Relaxed point defects in Ca3Ga7Zn4 (Immm)

Each is one defect in a periodic cell, named by the atoms that it adds and removes. Nearby atoms may have rearranged, and its site needn't be the most stable one. Unless it was free, the lattice is the bulk crystal's, which may come from another functional.

One interstitial H atom (Ca9Ga21HZn12), relaxed in r2SCAN with the lattice free:
43
Lattice="0 -9.8803 0.0109 6.4073 -4.9332 -6.2762 6.4073 4.9332 6.2762" pbc="T T T"
H 6.401 -9.213 -4.832
Zn 6.401 -12.237 -4.301
Zn 6.401 -7.51 -4.235
Ca 4.318 -9.82 -3.927
Ca 8.485 -9.82 -3.927
Ca 6.401 -4.977 -2.388
Ga 2.142 -11.175 -2.017
Ga 10.66 -11.175 -2.017
Ga 6.401 -11.123 -1.981
Ga 2.141 -8.627 -1.999
Ga 10.661 -8.627 -1.999
Ga 6.401 -8.589 -1.862
Zn 4.253 -7.186 -1.854
Zn 8.549 -7.186 -1.854
Zn 4.295 -2.679 -1.919
Zn 8.507 -2.679 -1.919
Ga 2.265 -2.902 -0.051
Ga 10.537 -2.902 -0.051
Ga 2.083 -6.991 0.015
Ga 10.719 -6.991 0.015
Ga 6.401 -6.927 0.046
Ga 4.282 -4.938 0.004
Ga 8.52 -4.938 0.004
Ga 6.401 -2.919 -0.01
Ca 4.263 -0.003 -0.001
Ca 8.539 -0.003 -0.001
Zn 4.213 -7.172 1.859
Zn 8.589 -7.172 1.859
Zn 4.327 -2.701 1.893
Zn 8.475 -2.701 1.893
Ga 2.171 -1.327 1.982
Ga 10.631 -1.327 1.982
Ga 6.401 -1.211 1.968
Ga 2.136 1.225 1.991
Ga 10.666 1.225 1.991
Ga 6.401 1.347 2.057
Ca 6.401 -5.005 2.404
Ca 4.257 -0.006 3.89
Ca 8.545 -0.006 3.89
Zn 6.401 -2.346 4.262
Zn 6.401 2.168 4.552
Ga 6.401 -0.204 6.099
Ca 6.401 4.908 6.271
